Relaxed point defects in AlBiB2O6 (R-3)

Each is one defect in a periodic cell, named by the atoms that it adds and removes. Nearby atoms may have rearranged, and its site needn't be the most stable one. Unless it was free, the lattice is the bulk crystal's, which may come from another functional.

One interstitial Li atom (Al7B14Bi7LiO42, net moment 1 μB), relaxed in r2SCAN with the lattice free:
71
Lattice="4.7928 5.5342 5.2182 7.1892 -1.3835 -5.2182 -2.3964 6.9179 -5.2181" pbc="T T T"
O 5.708 6.506 -6.48
O 7.67 8.367 -6.441
O 5.252 4.205 -6.261
B 4.775 5.498 -6.251
O 0.935 6.576 -6.261
O 5.84 1.596 -6.246
Li 2.409 4.144 -6.101
O 3.452 5.754 -6.121
Al 7.194 6.838 -5.332
Al 4.825 2.776 -5.127
Al 2.386 6.921 -5.127
B 4.822 0.07 -4.153
B 7.265 4.156 -4.152
O 6.754 5.42 -4.185
O -0.869 7.269 -4.185
O 6.041 7.861 -4.218
B 9.656 8.242 -4.152
B -0.029 8.343 -4.152
B 4.73 8.271 -4.152
O 9.356 9.582 -4.218
O 6.129 -0.353 -4.124
O 6.397 3.096 -4.051
O 8.629 3.963 -4.102
O 8.637 7.321 -4.124
O 1.322 8.122 -4.051
O 4.443 9.614 -4.124
O 4.477 1.368 -3.919
O 1.557 3.06 -3.916
O 3.774 3.948 -3.916
B 2.409 4.144 -3.87
O 1.896 5.424 -3.916
O 3.779 7.323 -3.919
Bi 7.202 9.678 -3.545
Bi 2.408 1.28 -2.577
Bi 7.165 1.376 -2.618
Bi -0.072 5.577 -2.577
Bi 4.89 5.576 -2.577
Bi 9.616 5.56 -2.618
Bi 2.428 9.647 -2.618
O 7.597 5.64 -1.262
O 3.507 11.355 -1.262
O 0.513 1.532 -1.174
O 8.229 3.011 -1.223
O 5.619 3.809 -1.174
O 10.5 3.821 -1.223
O 1.094 7.092 -1.174
B 4.758 2.73 -1.077
B 0.009 2.817 -1.077
B 9.598 2.761 -1.11
O 3.393 2.922 -1.128
O 0.858 3.903 -1.128
O 2.976 5.607 -1.128
B 2.459 6.886 -1.077
O 5.296 1.472 -1.028
B 7.191 6.952 -1.033
O 5.833 7.186 -1.043
O 3.279 7.981 -1.028
B 4.846 11.05 -1.033
O 8.074 7.97 -0.903
O 5.286 9.777 -0.903
Al 7.142 4.187 -0.114
Al 2.409 4.144 -0.011
Al 4.809 8.27 0.092
O 8.605 4.675 1
O 6.135 5.277 1.033
O 1.852 2.703 1.116
O 3.935 4.382 1.116
B 4.785 5.467 1.066
O 4.3 6.749 1.167
O 3.764 9.275 1.299
Al 4.873 5.558 5.104
